Relaxed structures from a DFT study of gaseous Ta(O)H(OiPr)2; name: hydridodiisopropoxooxotantalum

They can include metastable forms and fragments. An ion may have rearranged or come apart. Learned potentials proposed many of the starting structures.

The neutral form of Ta(O)H(OiPr)2 (6 C, 15 H, 3 O and 1 Ta atoms, singlet), relaxed in ωB97X-D3(BJ):
25
pbc="F F F"
Ta -0.818 -1.006 0.604
O 0.154 -1.774 -0.595
H -1.816 -2.311 1.33
C 2.257 0.827 1.128
C 1.665 -0.064 2.213
C 2.362 -1.413 2.315
O 0.273 -0.26 1.949
H 3.313 1.051 1.341
H 1.705 1.778 1.064
H 2.202 0.318 0.15
H 1.719 0.456 3.185
H 1.893 -2.032 3.095
H 2.297 -1.948 1.353
H 3.426 -1.281 2.569
C -2.609 -0.248 -2.468
C -2.184 0.836 -1.487
C -0.921 1.567 -1.926
O -1.965 0.258 -0.197
H -1.802 -0.989 -2.589
H -3.512 -0.763 -2.106
H -2.831 0.189 -3.455
H -3.004 1.563 -1.359
H -0.629 2.318 -1.176
H -1.082 2.08 -2.887
H -0.093 0.849 -2.052

The cation of Ta(O)H(OiPr)2 (6 C, 15 H, 3 O and 1 Ta atoms, charge +1, doublet), relaxed in ωB97X-D3(BJ):
25
pbc="F F F"
Ta -0.487 -1.423 0.687
O -0.81 -3.237 0.828
H -0.979 -4.182 0.876
C 2.61 0.976 0.066
C 2.505 -0.162 1.065
C 3.527 -1.266 0.87
O 1.175 -0.742 0.953
H 3.586 1.472 0.174
H 1.824 1.727 0.236
H 2.531 0.597 -0.965
H 2.549 0.226 2.095
H 3.382 -2.075 1.601
H 3.463 -1.682 -0.148
H 4.539 -0.858 1.01
C -3.394 0.169 -1.581
C -2.729 0.721 -0.334
C -1.969 2.017 -0.549
O -1.796 -0.279 0.164
H -2.654 0.017 -2.383
H -3.901 -0.785 -1.371
H -4.149 0.884 -1.942
H -3.467 0.836 0.475
H -1.485 2.352 0.38
H -2.666 2.805 -0.873
H -1.204 1.893 -1.333

The anion of Ta(O)H(OiPr)2 (6 C, 15 H, 3 O and 1 Ta atoms, charge -1, doublet), relaxed in ωB97X-D3(BJ):
25
pbc="F F F"
Ta -0.751 -1.24 0.498
O 0.325 -2.032 -0.646
H -2.01 -2.519 0.886
C 2.34 0.612 0.715
C 1.632 0.105 1.975
C 2.267 -1.191 2.484
O 0.262 -0.072 1.737
H 3.413 0.794 0.902
H 1.878 1.552 0.373
H 2.239 -0.137 -0.089
H 1.741 0.877 2.767
H 1.735 -1.546 3.38
H 2.186 -1.971 1.708
H 3.332 -1.044 2.735
C -2.469 -0.137 -2.53
C -2.258 0.736 -1.29
C -0.98 1.576 -1.417
O -2.247 -0.053 -0.134
H -1.629 -0.845 -2.629
H -3.396 -0.721 -2.424
H -2.534 0.47 -3.451
H -3.116 1.44 -1.214
H -0.818 2.16 -0.498
H -1.037 2.269 -2.276
H -0.106 0.917 -1.561

The neutral form of TaH(OiPr)2 (6 C, 15 H, 2 O and 1 Ta atoms, triplet), relaxed in ωB97X-D3(BJ):
24
pbc="F F F"
Ta 1.26 -0.655 -0.763
H 2.616 -1.458 -1.595
C -1.182 1.953 -2.402
C -0.982 0.506 -2.837
C -2.236 -0.342 -2.657
O 0.083 -0.065 -2.106
H -0.251 2.526 -2.527
H -1.478 1.995 -1.341
H -1.971 2.435 -3.001
H -0.686 0.488 -3.902
H -3.064 0.054 -3.266
H -2.044 -1.382 -2.961
H -2.55 -0.34 -1.6
C 0.648 -1.694 3.053
C 1.612 -0.658 2.487
C 1.258 0.766 2.902
O 1.63 -0.751 1.078
H -0.38 -1.482 2.716
H 0.924 -2.703 2.714
H 0.663 -1.678 4.155
H 2.635 -0.89 2.836
H 1.294 0.873 3.997
H 0.24 1.019 2.563
H 1.963 1.484 2.457

The cation of TaH(OiPr)2 (6 C, 15 H, 2 O and 1 Ta atoms, charge +1, doublet), relaxed in ωB97X-D3(BJ):
24
pbc="F F F"
Ta 1.76 -0.897 -1.053
H 1.942 -2.595 -1.527
C -0.706 2.019 -1.917
C -0.758 0.589 -2.419
C -1.918 -0.227 -1.881
O 0.483 -0.078 -2.028
H 0.175 2.547 -2.31
H -0.687 2.046 -0.816
H -1.604 2.559 -2.256
H -0.742 0.562 -3.519
H -2.866 0.217 -2.22
H -1.878 -1.264 -2.246
H -1.917 -0.229 -0.779
C 0.713 -1.717 2.655
C 1.341 -0.448 2.112
C 0.419 0.756 2.096
O 1.776 -0.708 0.74
H -0.201 -1.971 2.095
H 1.415 -2.561 2.602
H 0.438 -1.565 3.709
H 2.274 -0.216 2.649
H 0.131 1.014 3.126
H -0.502 0.533 1.533
H 0.915 1.634 1.654

The anion of TaH(OiPr)2 (6 C, 15 H, 2 O and 1 Ta atoms, charge -1, doublet), relaxed in ωB97X-D3(BJ):
24
pbc="F F F"
Ta -0.496 -0.302 -0.328
H -1.857 -1.127 -1.21
C -1.298 3.672 -1.045
C -1.312 2.808 0.217
C -2.586 3.01 1.037
O -1.182 1.466 -0.128
H -2.152 3.41 -1.69
H -0.373 3.486 -1.613
H -1.357 4.746 -0.793
H -0.445 3.098 0.846
H -3.468 2.73 0.436
H -2.693 4.062 1.357
H -2.562 2.364 1.928
C 2.483 -3.086 -1.1
C 1.911 -2.444 0.164
C 1.591 -3.481 1.241
O 0.765 -1.721 -0.154
H 1.75 -3.789 -1.529
H 2.689 -2.308 -1.852
H 3.417 -3.634 -0.883
H 2.671 -1.745 0.571
H 2.496 -4.039 1.54
H 0.84 -4.195 0.863
H 1.168 -2.98 2.125

The neutral form of TaO(OiPr)2 (6 C, 14 H, 3 O and 1 Ta atoms, doublet), relaxed in ωB97X-D3(BJ):
24
pbc="F F F"
Ta -0.07 -0.827 -0.794
O 1.544 -0.369 -1.203
C -0.703 1.847 -3.142
C -1.584 1.696 -1.909
C -1.293 2.748 -0.846
O -1.406 0.4 -1.341
H -0.939 1.07 -3.884
H 0.36 1.754 -2.864
H -0.856 2.832 -3.611
H -2.646 1.762 -2.204
H -1.489 3.759 -1.235
H -1.925 2.587 0.041
H -0.235 2.694 -0.54
C 1.811 -2.838 1.555
C 0.491 -2.208 1.981
C 0.681 -1.017 2.911
O -0.24 -1.789 0.831
H 2.431 -2.1 1.022
H 1.633 -3.693 0.885
H 2.371 -3.198 2.433
H -0.134 -2.967 2.485
H 1.182 -1.326 3.841
H 1.304 -0.25 2.42
H -0.29 -0.569 3.169

The cation of TaO(OiPr)2 (6 C, 14 H, 3 O and 1 Ta atoms, charge +1, singlet), relaxed in ωB97X-D3(BJ):
24
pbc="F F F"
Ta -0.188 -1.352 -1.252
O 1.387 -0.759 -1.487
C -0.642 1.902 -2.887
C -1.434 1.505 -1.656
C -0.962 2.162 -0.372
O -1.335 0.053 -1.48
H -1.009 1.377 -3.782
H 0.43 1.688 -2.75
H -0.752 2.982 -3.064
H -2.509 1.681 -1.807
H -1.102 3.251 -0.443
H -1.537 1.799 0.492
H 0.11 1.967 -0.208
C 1.77 -2.55 1.592
C 0.387 -1.956 1.778
C 0.384 -0.543 2.333
O -0.295 -1.929 0.48
H 2.387 -1.911 0.94
H 1.713 -3.563 1.164
H 2.272 -2.626 2.568
H -0.244 -2.613 2.394
H 0.816 -0.544 3.344
H 0.995 0.123 1.702
H -0.64 -0.147 2.399

The anion of TaO(OiPr)2 (6 C, 14 H, 3 O and 1 Ta atoms, charge -1, singlet), relaxed in ωB97X-D3(BJ):
24
pbc="F F F"
Ta -0.075 -0.333 -0.295
O 1.469 -0.334 -1.115
C -0.619 1.713 -3.153
C -1.633 1.833 -2.015
C -1.597 3.22 -1.37
O -1.42 0.853 -1.039
H -0.672 0.709 -3.601
H 0.404 1.841 -2.762
H -0.809 2.469 -3.936
H -2.648 1.677 -2.437
H -1.831 4.009 -2.107
H -2.326 3.275 -0.547
H -0.595 3.407 -0.95
C 1.804 -2.831 1.396
C 0.558 -2.308 2.109
C 0.915 -1.565 3.398
O -0.193 -1.471 1.275
H 2.448 -1.989 1.094
H 1.518 -3.366 0.477
H 2.377 -3.515 2.048
H -0.078 -3.178 2.378
H 1.448 -2.226 4.105
H 1.555 -0.7 3.162
H 0.001 -1.189 3.884

The neutral form of Ta(O)H(OiPr) (3 C, 8 H, 2 O and 1 Ta atoms, doublet), relaxed in ωB97X-D3(BJ):
14
pbc="F F F"
Ta -1.414 -2.078 0.056
O -0.083 -2.81 -0.737
H -2.936 -2.381 -0.878
C 0.008 1.15 -0.988
C -0.088 0.712 0.467
C 1.233 0.193 1.017
O -1.087 -0.308 0.583
H 0.724 1.98 -1.094
H -0.972 1.487 -1.358
H 0.353 0.312 -1.615
H -0.444 1.554 1.084
H 1.583 -0.665 0.421
H 2.003 0.98 0.978
H 1.119 -0.126 2.064

The cation of Ta(O)H(OiPr) (3 C, 8 H, 2 O and 1 Ta atoms, charge +1, singlet), relaxed in ωB97X-D3(BJ):
14
pbc="F F F"
Ta -1.446 -2.128 0.216
O -0.138 -2.651 -0.704
H -2.589 -1.84 -1.073
C -0.073 1.03 -1.001
C -0.078 0.664 0.47
C 1.256 0.196 1.015
O -1.062 -0.432 0.659
H 0.589 1.896 -1.151
H -1.08 1.307 -1.346
H 0.311 0.198 -1.612
H -0.496 1.478 1.08
H 1.652 -0.643 0.422
H 1.978 1.024 0.952
H 1.177 -0.098 2.073

The anion of Ta(O)H(OiPr) (3 C, 8 H, 2 O and 1 Ta atoms, charge -1, singlet), relaxed in ωB97X-D3(BJ):
14
pbc="F F F"
Ta -1.974 1.569 -0.505
O -0.955 2.899 -0.984
H -3.773 1.87 -0.878
C 0.431 -1.688 -0.414
C 0.122 -0.561 0.573
C 1.225 0.497 0.587
O -1.121 0.004 0.27
H 0.514 -1.276 -1.433
H -0.384 -2.429 -0.412
H 1.376 -2.198 -0.155
H 0.055 -1.003 1.59
H 2.199 0.053 0.861
H 0.977 1.293 1.307
H 1.307 0.97 -0.405
